Relaxed crystal structures

CaLaCoNbO6 (Pc), relaxed in r2SCAN+U:
{"group": "Pc", "cell": {"a": 5.535, "b": 5.682, "c": 9.631, "beta": 124.93}, "sites": [["Ca", "2a", 0, 0.1965, 0], ["La", "2a", 0.4733, 0.2961, 0.4967], ["Co", "2a", 0.2339, 0.2513, 0.7484], ["Nb", "2a", 0.7329, 0.2464, 0.2465], ["O", "2a", 0.0649, 0.0468, 0.2926], ["O", "2a", 0.3978, 0.4435, 0.2018], ["O", "2a", 0.4852, 0.0361, 0.6982], ["O", "2a", 0.5884, 0.2768, 0.0056], ["O", "2a", 0.8895, 0.2168, 0.4907], ["O", "2a", 0.9784, 0.4652, 0.8007]]}

Ca8La8Co7PdNb8O48 (P1), relaxed in r2SCAN+U:
{"group": "P1", "cell": {"a": 11.233, "b": 11.027, "c": 11.224, "alpha": 60.88, "beta": 119.46, "gamma": 118.99}, "sites": [["Ca", "1a", 0.5979, 0.9992, 0.5986], ["Ca", "1a", 0.5941, 0.5029, 0.6042], ["Ca", "1a", 0.1429, 0.9961, 0.6548], ["Ca", "1a", 0.6459, 0.4932, 0.1542], ["Ca", "1a", 0.0938, 0.9953, 0.1016], ["Ca", "1a", 0.0901, 0.493, 0.1016], ["Ca", "1a", 0.6457, 0.9964, 0.157], ["Ca", "1a", 0.1488, 0.4949, 0.6527], ["La", "1a", 0.3858, 0.2259, 0.9055], ["La", "1a", 0.8954, 0.7344, 0.404], ["La", "1a", 0.8431, 0.229, 0.8543], ["La", "1a", 0.8417, 0.7314, 0.8599], ["La", "1a", 0.8912, 0.2298, 0.4043], ["La", "1a", 0.3896, 0.7264, 0.9032], ["La", "1a", 0.3472, 0.2295, 0.3571], ["La", "1a", 0.3469, 0.7318, 0.3598], ["Pd", "1a", 0.4959, 0.109, 0.7574], ["Co", "1a", 0.4939, 0.6101, 0.7565], ["Co", "1a", 0.4932, 0.1115, 0.2539], ["Co", "1a", 0.9924, 0.6108, 0.7547], ["Co", "1a", 0.995, 0.1122, 0.2552], ["Co", "1a", 0.9952, 0.6109, 0.2558], ["Co", "1a", 0.9929, 0.1117, 0.7546], ["Co", "1a", 0.4941, 0.6111, 0.2543], ["Nb", "1a", 0.7473, 0.3708, 0.4994], ["Nb", "1a", 0.7422, 0.861, 0.5045], ["Nb", "1a", 0.7436, 0.3607, 0.0065], ["Nb", "1a", 0.2461, 0.8608, 0.5086], ["Nb", "1a", 0.2395, 0.361, 0.0038], ["Nb", "1a", 0.2349, 0.8522, 0.008], ["Nb", "1a", 0.2454, 0.3601, 0.5057], ["Nb", "1a", 0.7452, 0.8612, 0.0107], ["O", "1a", 0.1592, 0.0213, 0.8866], ["O", "1a", 0.6706, 0.5371, 0.3635], ["O", "1a", 0.8666, 0.0273, 0.0859], ["O", "1a", 0.8625, 0.523, 0.0843], ["O", "1a", 0.318, 0.1931, 0.1253], ["O", "1a", 0.8206, 0.6951, 0.6256], ["O", "1a", 0.619, 0.1885, 0.9293], ["O", "1a", 0.6238, 0.6954, 0.9303], ["O", "1a", 0.3611, 0.2277, 0.6778], ["O", "1a", 0.8621, 0.7404, 0.1702], ["O", "1a", 0.0759, 0.237, 0.8867], ["O", "1a", 0.0604, 0.718, 0.9015], ["O", "1a", 0.6656, 0.3298, 0.6317], ["O", "1a", 0.6341, 0.7871, 0.6365], ["O", "1a", 0.6067, 0.2846, 0.1105], ["O", "1a", 0.114, 0.7945, 0.6119], ["O", "1a", 0.3475, 0.4381, 0.8691], ["O", "1a", 0.8488, 0.9409, 0.3694], ["O", "1a", 0.8768, 0.4322, 0.9014], ["O", "1a", 0.8755, 0.9432, 0.8975], ["O", "1a", 0.6259, 0.4834, 0.837], ["O", "1a", 0.1297, 0.9853, 0.3368], ["O", "1a", 0.9259, 0.5008, 0.6091], ["O", "1a", 0.9108, 0.9837, 0.623], ["O", "1a", 0.6636, 0.0271, 0.3819], ["O", "1a", 0.1621, 0.5264, 0.8819], ["O", "1a", 0.3751, 0.0294, 0.5871], ["O", "1a", 0.3679, 0.5243, 0.5859], ["O", "1a", 0.8214, 0.1994, 0.6233], ["O", "1a", 0.3154, 0.6869, 0.1363], ["O", "1a", 0.1246, 0.1928, 0.4299], ["O", "1a", 0.1288, 0.6966, 0.4314], ["O", "1a", 0.8591, 0.2346, 0.1734], ["O", "1a", 0.3624, 0.7353, 0.673], ["O", "1a", 0.579, 0.2404, 0.3873], ["O", "1a", 0.5772, 0.7362, 0.3874], ["O", "1a", 0.1372, 0.2884, 0.1394], ["O", "1a", 0.132, 0.7841, 0.1458], ["O", "1a", 0.1149, 0.2849, 0.6157], ["O", "1a", 0.6061, 0.7952, 0.1059], ["O", "1a", 0.8552, 0.4417, 0.3635], ["O", "1a", 0.312, 0.9039, 0.8667], ["O", "1a", 0.386, 0.4342, 0.4073], ["O", "1a", 0.3829, 0.9419, 0.4015], ["O", "1a", 0.1292, 0.4802, 0.3385], ["O", "1a", 0.6276, 0.9907, 0.8306], ["O", "1a", 0.4115, 0.4843, 0.1206], ["O", "1a", 0.4095, 0.9804, 0.12]]}

Ca8La8Co7PdNb8O48 (P1), relaxed in HSE06:
{"group": "P1", "cell": {"a": 11.213, "b": 10.983, "c": 11.204, "alpha": 61.06, "beta": 119.37, "gamma": 118.82}, "sites": [["Ca", "1a", 0.5979, 0.9992, 0.5986], ["Ca", "1a", 0.594, 0.502, 0.6046], ["Ca", "1a", 0.1436, 0.9959, 0.6557], ["Ca", "1a", 0.6459, 0.4925, 0.154], ["Ca", "1a", 0.0933, 0.9949, 0.1011], ["Ca", "1a", 0.0894, 0.4917, 0.1019], ["Ca", "1a", 0.6447, 0.9966, 0.1564], ["Ca", "1a", 0.148, 0.4941, 0.6515], ["La", "1a", 0.3867, 0.224, 0.9077], ["La", "1a", 0.8976, 0.7343, 0.4053], ["La", "1a", 0.8411, 0.2273, 0.8519], ["La", "1a", 0.8391, 0.7302, 0.8586], ["La", "1a", 0.8932, 0.2267, 0.4078], ["La", "1a", 0.3909, 0.7231, 0.9056], ["La", "1a", 0.3446, 0.2269, 0.355], ["La", "1a", 0.3435, 0.7303, 0.3578], ["Pd", "1a", 0.4951, 0.1091, 0.757], ["Co", "1a", 0.4933, 0.6095, 0.756], ["Co", "1a", 0.4932, 0.1109, 0.2541], ["Co", "1a", 0.9918, 0.61, 0.7547], ["Co", "1a", 0.9941, 0.1116, 0.2549], ["Co", "1a", 0.9945, 0.6103, 0.2553], ["Co", "1a", 0.9928, 0.1106, 0.7548], ["Co", "1a", 0.4938, 0.6101, 0.2548], ["Nb", "1a", 0.747, 0.3714, 0.4977], ["Nb", "1a", 0.7407, 0.8597, 0.5038], ["Nb", "1a", 0.7436, 0.3602, 0.0068], ["Nb", "1a", 0.2471, 0.8604, 0.5099], ["Nb", "1a", 0.2382, 0.3603, 0.0028], ["Nb", "1a", 0.2333, 0.8503, 0.0074], ["Nb", "1a", 0.2461, 0.3591, 0.5064], ["Nb", "1a", 0.7452, 0.8615, 0.011], ["O", "1a", 0.16, 0.0205, 0.8871], ["O", "1a", 0.6722, 0.5381, 0.3633], ["O", "1a", 0.8655, 0.028, 0.0845], ["O", "1a", 0.8599, 0.5235, 0.0822], ["O", "1a", 0.3175, 0.1933, 0.1244], ["O", "1a", 0.8202, 0.6953, 0.6249], ["O", "1a", 0.6175, 0.1888, 0.9287], ["O", "1a", 0.6238, 0.6964, 0.9301], ["O", "1a", 0.3598, 0.2263, 0.6792], ["O", "1a", 0.8617, 0.7421, 0.1696], ["O", "1a", 0.0752, 0.237, 0.8868], ["O", "1a", 0.059, 0.7172, 0.9021], ["O", "1a", 0.6684, 0.3308, 0.631], ["O", "1a", 0.6352, 0.7871, 0.6368], ["O", "1a", 0.6056, 0.2838, 0.1089], ["O", "1a", 0.1141, 0.7951, 0.6102], ["O", "1a", 0.3459, 0.4363, 0.8692], ["O", "1a", 0.8461, 0.9384, 0.3689], ["O", "1a", 0.8758, 0.4287, 0.9031], ["O", "1a", 0.8747, 0.9418, 0.8981], ["O", "1a", 0.6264, 0.4832, 0.8376], ["O", "1a", 0.13, 0.9842, 0.3378], ["O", "1a", 0.9256, 0.502, 0.6068], ["O", "1a", 0.9095, 0.9827, 0.622], ["O", "1a", 0.6643, 0.0269, 0.3828], ["O", "1a", 0.1621, 0.5257, 0.8828], ["O", "1a", 0.3747, 0.0298, 0.5863], ["O", "1a", 0.3672, 0.5239, 0.5846], ["O", "1a", 0.8216, 0.2004, 0.6218], ["O", "1a", 0.3143, 0.6859, 0.1375], ["O", "1a", 0.1243, 0.1925, 0.43], ["O", "1a", 0.1308, 0.6967, 0.4323], ["O", "1a", 0.8585, 0.2355, 0.1741], ["O", "1a", 0.3626, 0.7361, 0.6738], ["O", "1a", 0.5788, 0.2423, 0.3864], ["O", "1a", 0.5757, 0.7355, 0.3883], ["O", "1a", 0.1381, 0.2877, 0.1395], ["O", "1a", 0.1315, 0.783, 0.1456], ["O", "1a", 0.115, 0.2837, 0.6152], ["O", "1a", 0.6054, 0.7959, 0.1039], ["O", "1a", 0.8551, 0.4401, 0.3631], ["O", "1a", 0.3102, 0.8988, 0.8685], ["O", "1a", 0.3859, 0.4298, 0.4097], ["O", "1a", 0.3827, 0.9407, 0.4025], ["O", "1a", 0.1299, 0.4788, 0.3404], ["O", "1a", 0.6286, 0.9925, 0.8307], ["O", "1a", 0.4099, 0.4838, 0.1195], ["O", "1a", 0.407, 0.9786, 0.1195]]}

Ca8La8Co7CrNb8O48 (P1), relaxed in r2SCAN+U:
{"group": "P1", "cell": {"a": 11.198, "b": 11.053, "c": 11.191, "alpha": 60.58, "beta": 119.13, "gamma": 119.35}, "sites": [["Ca", "1a", 0.5979, 0.9992, 0.5986], ["Ca", "1a", 0.5965, 0.503, 0.5988], ["Ca", "1a", 0.1448, 0.9971, 0.6526], ["Ca", "1a", 0.6494, 0.4992, 0.1522], ["Ca", "1a", 0.0947, 0.997, 0.0993], ["Ca", "1a", 0.0934, 0.4995, 0.0979], ["Ca", "1a", 0.6488, 1, 0.1525], ["Ca", "1a", 0.1491, 0.4986, 0.651], ["La", "1a", 0.3897, 0.2353, 0.8995], ["La", "1a", 0.8953, 0.7349, 0.401], ["La", "1a", 0.8508, 0.2373, 0.8539], ["La", "1a", 0.8468, 0.7354, 0.8558], ["La", "1a", 0.8936, 0.2365, 0.4002], ["La", "1a", 0.3917, 0.7309, 0.9013], ["La", "1a", 0.3477, 0.2342, 0.3542], ["La", "1a", 0.347, 0.7348, 0.3551], ["Cr", "1a", 0.4971, 0.115, 0.7526], ["Co", "1a", 0.4969, 0.6157, 0.7522], ["Co", "1a", 0.4954, 0.1155, 0.2506], ["Co", "1a", 0.995, 0.6157, 0.7509], ["Co", "1a", 0.9966, 0.1155, 0.2524], ["Co", "1a", 0.9969, 0.6157, 0.252], ["Co", "1a", 0.9951, 0.1154, 0.7507], ["Co", "1a", 0.4958, 0.6156, 0.2511], ["Nb", "1a", 0.7443, 0.3674, 0.4997], ["Nb", "1a", 0.7439, 0.8655, 0.5002], ["Nb", "1a", 0.7449, 0.3643, 0.003], ["Nb", "1a", 0.2485, 0.8658, 0.5052], ["Nb", "1a", 0.2427, 0.3645, 0.0015], ["Nb", "1a", 0.243, 0.8631, 0.0016], ["Nb", "1a", 0.2477, 0.3638, 0.504], ["Nb", "1a", 0.7462, 0.8667, 0.0043], ["O", "1a", 0.1649, 0.029, 0.8789], ["O", "1a", 0.6685, 0.5347, 0.3719], ["O", "1a", 0.8695, 0.0324, 0.0808], ["O", "1a", 0.8672, 0.529, 0.0812], ["O", "1a", 0.3191, 0.1966, 0.1219], ["O", "1a", 0.8211, 0.6985, 0.6214], ["O", "1a", 0.6216, 0.1959, 0.9251], ["O", "1a", 0.6253, 0.6997, 0.9269], ["O", "1a", 0.3654, 0.2359, 0.6716], ["O", "1a", 0.8644, 0.7443, 0.1675], ["O", "1a", 0.0793, 0.2409, 0.8832], ["O", "1a", 0.0725, 0.7355, 0.8873], ["O", "1a", 0.6483, 0.3067, 0.6347], ["O", "1a", 0.638, 0.7923, 0.6353], ["O", "1a", 0.6089, 0.292, 0.1074], ["O", "1a", 0.1141, 0.7948, 0.61], ["O", "1a", 0.3505, 0.4445, 0.8646], ["O", "1a", 0.8508, 0.9429, 0.3644], ["O", "1a", 0.8814, 0.4414, 0.897], ["O", "1a", 0.8804, 0.9457, 0.8945], ["O", "1a", 0.6289, 0.4884, 0.8326], ["O", "1a", 0.1313, 0.9889, 0.3334], ["O", "1a", 0.9198, 0.4931, 0.615], ["O", "1a", 0.9138, 0.9883, 0.6179], ["O", "1a", 0.6671, 0.0319, 0.3774], ["O", "1a", 0.1646, 0.5295, 0.8787], ["O", "1a", 0.3748, 0.033, 0.5831], ["O", "1a", 0.3705, 0.5288, 0.5824], ["O", "1a", 0.8213, 0.1996, 0.621], ["O", "1a", 0.319, 0.6948, 0.1256], ["O", "1a", 0.1263, 0.1964, 0.4281], ["O", "1a", 0.1285, 0.6992, 0.428], ["O", "1a", 0.8613, 0.2393, 0.1694], ["O", "1a", 0.365, 0.741, 0.6698], ["O", "1a", 0.5789, 0.2422, 0.3834], ["O", "1a", 0.5779, 0.741, 0.3838], ["O", "1a", 0.1374, 0.2928, 0.1356], ["O", "1a", 0.1363, 0.7899, 0.1381], ["O", "1a", 0.1148, 0.2908, 0.6119], ["O", "1a", 0.6101, 0.7951, 0.1073], ["O", "1a", 0.8539, 0.4461, 0.3627], ["O", "1a", 0.3398, 0.9309, 0.8635], ["O", "1a", 0.3855, 0.4413, 0.3994], ["O", "1a", 0.3851, 0.9442, 0.3979], ["O", "1a", 0.1302, 0.4853, 0.3345], ["O", "1a", 0.6282, 0.9935, 0.8311], ["O", "1a", 0.4144, 0.4871, 0.1184], ["O", "1a", 0.4139, 0.987, 0.1174]]}

Ca8La8Co7RhNb8O48 (P1), relaxed in r2SCAN+U:
{"group": "P1", "cell": {"a": 11.204, "b": 11.051, "c": 11.196, "alpha": 60.67, "beta": 119.13, "gamma": 119.29}, "sites": [["Ca", "1a", 0.5979, 0.9992, 0.5986], ["Ca", "1a", 0.596, 0.5017, 0.6006], ["Ca", "1a", 0.1469, 0.9972, 0.6534], ["Ca", "1a", 0.649, 0.4971, 0.1535], ["Ca", "1a", 0.0962, 0.9984, 0.0998], ["Ca", "1a", 0.0951, 0.4973, 0.0993], ["Ca", "1a", 0.6491, 0.9979, 0.1543], ["Ca", "1a", 0.1507, 0.4978, 0.6533], ["La", "1a", 0.3923, 0.2315, 0.9025], ["La", "1a", 0.8958, 0.7353, 0.4023], ["La", "1a", 0.8467, 0.2334, 0.8543], ["La", "1a", 0.8459, 0.7338, 0.8562], ["La", "1a", 0.894, 0.2331, 0.4021], ["La", "1a", 0.3936, 0.7326, 0.9014], ["La", "1a", 0.3494, 0.2338, 0.3564], ["La", "1a", 0.349, 0.7342, 0.3568], ["Rh", "1a", 0.4984, 0.1137, 0.7544], ["Co", "1a", 0.497, 0.6135, 0.7542], ["Co", "1a", 0.496, 0.1145, 0.2522], ["Co", "1a", 0.9959, 0.614, 0.7526], ["Co", "1a", 0.9978, 0.1148, 0.2535], ["Co", "1a", 0.9977, 0.6142, 0.2538], ["Co", "1a", 0.9959, 0.1146, 0.7527], ["Co", "1a", 0.4964, 0.6144, 0.252], ["Nb", "1a", 0.7472, 0.3683, 0.4999], ["Nb", "1a", 0.7444, 0.864, 0.5021], ["Nb", "1a", 0.7475, 0.3639, 0.0057], ["Nb", "1a", 0.2481, 0.8638, 0.5058], ["Nb", "1a", 0.2437, 0.3638, 0.0023], ["Nb", "1a", 0.2408, 0.86, 0.0042], ["Nb", "1a", 0.2474, 0.3638, 0.5046], ["Nb", "1a", 0.7481, 0.8637, 0.0071], ["O", "1a", 0.1651, 0.0278, 0.882], ["O", "1a", 0.6704, 0.5347, 0.3706], ["O", "1a", 0.8702, 0.0301, 0.0831], ["O", "1a", 0.8685, 0.5284, 0.082], ["O", "1a", 0.3207, 0.1961, 0.1233], ["O", "1a", 0.8215, 0.6971, 0.623], ["O", "1a", 0.6251, 0.1947, 0.9282], ["O", "1a", 0.6273, 0.6968, 0.9291], ["O", "1a", 0.3648, 0.237, 0.6713], ["O", "1a", 0.8648, 0.7415, 0.1701], ["O", "1a", 0.0784, 0.24, 0.8852], ["O", "1a", 0.0718, 0.732, 0.8914], ["O", "1a", 0.6519, 0.3114, 0.6331], ["O", "1a", 0.6377, 0.7908, 0.6361], ["O", "1a", 0.6112, 0.2902, 0.1101], ["O", "1a", 0.1138, 0.7937, 0.611], ["O", "1a", 0.351, 0.441, 0.8662], ["O", "1a", 0.8515, 0.9431, 0.3662], ["O", "1a", 0.8829, 0.4395, 0.8987], ["O", "1a", 0.8815, 0.9437, 0.8968], ["O", "1a", 0.6296, 0.4861, 0.8344], ["O", "1a", 0.1316, 0.9874, 0.3349], ["O", "1a", 0.9214, 0.4938, 0.614], ["O", "1a", 0.9145, 0.9865, 0.6201], ["O", "1a", 0.6668, 0.0299, 0.3797], ["O", "1a", 0.1668, 0.5296, 0.8799], ["O", "1a", 0.3733, 0.0297, 0.5848], ["O", "1a", 0.3704, 0.5288, 0.5831], ["O", "1a", 0.8217, 0.1986, 0.6223], ["O", "1a", 0.3192, 0.6936, 0.1283], ["O", "1a", 0.1266, 0.1958, 0.4289], ["O", "1a", 0.1289, 0.6974, 0.4301], ["O", "1a", 0.8632, 0.2386, 0.1711], ["O", "1a", 0.365, 0.739, 0.6713], ["O", "1a", 0.5799, 0.241, 0.3856], ["O", "1a", 0.5794, 0.7398, 0.385], ["O", "1a", 0.14, 0.2915, 0.1383], ["O", "1a", 0.1371, 0.7898, 0.1412], ["O", "1a", 0.1146, 0.2901, 0.6124], ["O", "1a", 0.6106, 0.7942, 0.108], ["O", "1a", 0.8545, 0.4432, 0.3631], ["O", "1a", 0.3347, 0.9262, 0.8654], ["O", "1a", 0.3863, 0.4406, 0.4009], ["O", "1a", 0.3851, 0.9431, 0.3991], ["O", "1a", 0.1312, 0.485, 0.335], ["O", "1a", 0.6296, 0.9885, 0.8327], ["O", "1a", 0.4151, 0.4869, 0.119], ["O", "1a", 0.4144, 0.9856, 0.1184]]}

Ca8La8CuCo7Nb8O48 (P1), relaxed in r2SCAN+U:
{"group": "P1", "cell": {"a": 11.186, "b": 11.039, "c": 11.195, "alpha": 60.6, "beta": 119.23, "gamma": 119.28}, "sites": [["Ca", "1a", 0.5979, 0.9992, 0.5986], ["Ca", "1a", 0.5966, 0.4995, 0.5986], ["Ca", "1a", 0.1486, 0.9976, 0.6517], ["Ca", "1a", 0.6478, 0.4967, 0.1492], ["Ca", "1a", 0.0941, 0.9975, 0.0964], ["Ca", "1a", 0.0931, 0.4962, 0.0967], ["Ca", "1a", 0.6476, 0.9993, 0.1496], ["Ca", "1a", 0.1491, 0.4961, 0.6503], ["La", "1a", 0.3895, 0.2309, 0.8969], ["La", "1a", 0.8956, 0.7353, 0.3992], ["La", "1a", 0.8456, 0.2333, 0.8502], ["La", "1a", 0.8461, 0.7352, 0.8534], ["La", "1a", 0.894, 0.2334, 0.3992], ["La", "1a", 0.3903, 0.7325, 0.8977], ["La", "1a", 0.349, 0.2319, 0.3543], ["La", "1a", 0.3482, 0.7342, 0.355], ["Cu", "1a", 0.4965, 0.1133, 0.7509], ["Co", "1a", 0.4964, 0.6134, 0.7511], ["Co", "1a", 0.4951, 0.1142, 0.2488], ["Co", "1a", 0.9947, 0.6137, 0.7494], ["Co", "1a", 0.9968, 0.1145, 0.2504], ["Co", "1a", 0.9968, 0.614, 0.2506], ["Co", "1a", 0.9949, 0.1143, 0.7491], ["Co", "1a", 0.4953, 0.614, 0.249], ["Nb", "1a", 0.7452, 0.3676, 0.4963], ["Nb", "1a", 0.7435, 0.8639, 0.4986], ["Nb", "1a", 0.7451, 0.3636, 0.0006], ["Nb", "1a", 0.2484, 0.8638, 0.5045], ["Nb", "1a", 0.2431, 0.3631, -0.0003], ["Nb", "1a", 0.2412, 0.8599, 0.0017], ["Nb", "1a", 0.2486, 0.3626, 0.502], ["Nb", "1a", 0.745, 0.8646, 0.0034], ["O", "1a", 0.1627, 0.0262, 0.8796], ["O", "1a", 0.6696, 0.5349, 0.368], ["O", "1a", 0.8685, 0.0306, 0.0794], ["O", "1a", 0.8676, 0.5285, 0.0785], ["O", "1a", 0.319, 0.1948, 0.1209], ["O", "1a", 0.8209, 0.6967, 0.62], ["O", "1a", 0.6217, 0.1951, 0.922], ["O", "1a", 0.6241, 0.6989, 0.9245], ["O", "1a", 0.368, 0.2334, 0.67], ["O", "1a", 0.8633, 0.7429, 0.1652], ["O", "1a", 0.0775, 0.2398, 0.8816], ["O", "1a", 0.0726, 0.7328, 0.8875], ["O", "1a", 0.6466, 0.3047, 0.6287], ["O", "1a", 0.6373, 0.7919, 0.6329], ["O", "1a", 0.6087, 0.2899, 0.1044], ["O", "1a", 0.1146, 0.7934, 0.6099], ["O", "1a", 0.3502, 0.4403, 0.8633], ["O", "1a", 0.8504, 0.9424, 0.3624], ["O", "1a", 0.8808, 0.4392, 0.8942], ["O", "1a", 0.8771, 0.9457, 0.8909], ["O", "1a", 0.6299, 0.4887, 0.8305], ["O", "1a", 0.1304, 0.9864, 0.3324], ["O", "1a", 0.9191, 0.4925, 0.6115], ["O", "1a", 0.9144, 0.9862, 0.6168], ["O", "1a", 0.6667, 0.0305, 0.3752], ["O", "1a", 0.165, 0.5288, 0.8764], ["O", "1a", 0.3741, 0.0302, 0.5836], ["O", "1a", 0.3715, 0.5269, 0.5811], ["O", "1a", 0.8219, 0.1989, 0.6176], ["O", "1a", 0.3177, 0.6922, 0.1252], ["O", "1a", 0.1268, 0.1949, 0.4264], ["O", "1a", 0.128, 0.6972, 0.4272], ["O", "1a", 0.8624, 0.2391, 0.1673], ["O", "1a", 0.3639, 0.7376, 0.6686], ["O", "1a", 0.5797, 0.2425, 0.3794], ["O", "1a", 0.5778, 0.7389, 0.3825], ["O", "1a", 0.139, 0.2912, 0.1354], ["O", "1a", 0.136, 0.7891, 0.1382], ["O", "1a", 0.1172, 0.2882, 0.6119], ["O", "1a", 0.6088, 0.7943, 0.1049], ["O", "1a", 0.854, 0.4437, 0.3597], ["O", "1a", 0.34, 0.9312, 0.8653], ["O", "1a", 0.3862, 0.4397, 0.3979], ["O", "1a", 0.3855, 0.9436, 0.3979], ["O", "1a", 0.1309, 0.4836, 0.3335], ["O", "1a", 0.625, 0.9933, 0.8287], ["O", "1a", 0.4145, 0.4871, 0.1154], ["O", "1a", 0.4129, 0.9841, 0.1177]]}

Ca8La8Co7Nb8VO48 (P1), relaxed in r2SCAN+U:
{"group": "P1", "cell": {"a": 11.186, "b": 11.072, "c": 11.179, "alpha": 60.45, "beta": 118.94, "gamma": 119.56}, "sites": [["Ca", "1a", 0.5979, 0.9992, 0.5986], ["Ca", "1a", 0.5969, 0.5001, 0.5979], ["Ca", "1a", 0.1475, 0.9977, 0.6521], ["Ca", "1a", 0.6512, 0.4997, 0.1525], ["Ca", "1a", 0.0972, 0.9996, 0.0986], ["Ca", "1a", 0.0972, 0.4995, 0.0991], ["Ca", "1a", 0.6506, 0.9994, 0.152], ["Ca", "1a", 0.1514, 0.5002, 0.6527], ["La", "1a", 0.3948, 0.2366, 0.9001], ["La", "1a", 0.8953, 0.7364, 0.4], ["La", "1a", 0.8519, 0.2376, 0.8551], ["La", "1a", 0.8489, 0.7354, 0.8543], ["La", "1a", 0.8952, 0.2363, 0.4003], ["La", "1a", 0.3956, 0.736, 0.9007], ["La", "1a", 0.3499, 0.2363, 0.3554], ["La", "1a", 0.3487, 0.7359, 0.354], ["V", "1a", 0.4991, 0.1166, 0.7522], ["Co", "1a", 0.4988, 0.6165, 0.7521], ["Co", "1a", 0.4974, 0.1165, 0.2508], ["Co", "1a", 0.9976, 0.6167, 0.7507], ["Co", "1a", 0.999, 0.1165, 0.2523], ["Co", "1a", 0.9987, 0.6165, 0.2521], ["Co", "1a", 0.9974, 0.1165, 0.7508], ["Co", "1a", 0.4975, 0.6166, 0.2508], ["Nb", "1a", 0.7457, 0.3661, 0.5011], ["Nb", "1a", 0.7451, 0.866, 0.5002], ["Nb", "1a", 0.7486, 0.3654, 0.0043], ["Nb", "1a", 0.2491, 0.8663, 0.5038], ["Nb", "1a", 0.2461, 0.3661, 0.0014], ["Nb", "1a", 0.2455, 0.8662, 0.0002], ["Nb", "1a", 0.2487, 0.3659, 0.5045], ["Nb", "1a", 0.7491, 0.8662, 0.0037], ["O", "1a", 0.1686, 0.0325, 0.8776], ["O", "1a", 0.6688, 0.5321, 0.3785], ["O", "1a", 0.8725, 0.0323, 0.0809], ["O", "1a", 0.8716, 0.532, 0.0807], ["O", "1a", 0.3218, 0.1984, 0.1216], ["O", "1a", 0.8215, 0.6986, 0.6213], ["O", "1a", 0.6277, 0.1993, 0.9263], ["O", "1a", 0.6282, 0.6984, 0.9278], ["O", "1a", 0.3673, 0.2426, 0.6677], ["O", "1a", 0.8662, 0.7423, 0.1696], ["O", "1a", 0.0806, 0.2419, 0.884], ["O", "1a", 0.0802, 0.7434, 0.8821], ["O", "1a", 0.6388, 0.2921, 0.6357], ["O", "1a", 0.64, 0.7936, 0.6361], ["O", "1a", 0.613, 0.2937, 0.1092], ["O", "1a", 0.1127, 0.7936, 0.6089], ["O", "1a", 0.3529, 0.4444, 0.864], ["O", "1a", 0.8525, 0.9442, 0.3636], ["O", "1a", 0.8865, 0.4449, 0.8971], ["O", "1a", 0.885, 0.9444, 0.896], ["O", "1a", 0.6318, 0.4889, 0.8324], ["O", "1a", 0.1325, 0.9893, 0.3328], ["O", "1a", 0.9168, 0.4883, 0.6185], ["O", "1a", 0.9162, 0.9888, 0.6175], ["O", "1a", 0.6687, 0.0321, 0.3778], ["O", "1a", 0.1688, 0.5317, 0.878], ["O", "1a", 0.3722, 0.0303, 0.5829], ["O", "1a", 0.3718, 0.5318, 0.5811], ["O", "1a", 0.8218, 0.1982, 0.6218], ["O", "1a", 0.3214, 0.6985, 0.1209], ["O", "1a", 0.1274, 0.1979, 0.4283], ["O", "1a", 0.1281, 0.6982, 0.428], ["O", "1a", 0.8655, 0.2415, 0.1695], ["O", "1a", 0.3658, 0.7415, 0.6701], ["O", "1a", 0.5798, 0.2419, 0.3838], ["O", "1a", 0.5796, 0.7423, 0.3832], ["O", "1a", 0.1405, 0.2939, 0.1366], ["O", "1a", 0.1402, 0.7939, 0.136], ["O", "1a", 0.114, 0.2936, 0.6103], ["O", "1a", 0.6136, 0.7935, 0.1098], ["O", "1a", 0.8524, 0.4441, 0.3637], ["O", "1a", 0.3536, 0.9463, 0.8637], ["O", "1a", 0.3854, 0.4447, 0.3961], ["O", "1a", 0.3862, 0.9442, 0.3972], ["O", "1a", 0.1316, 0.4885, 0.3326], ["O", "1a", 0.6302, 0.9885, 0.8342], ["O", "1a", 0.4172, 0.4887, 0.118], ["O", "1a", 0.4169, 0.9891, 0.1175]]}
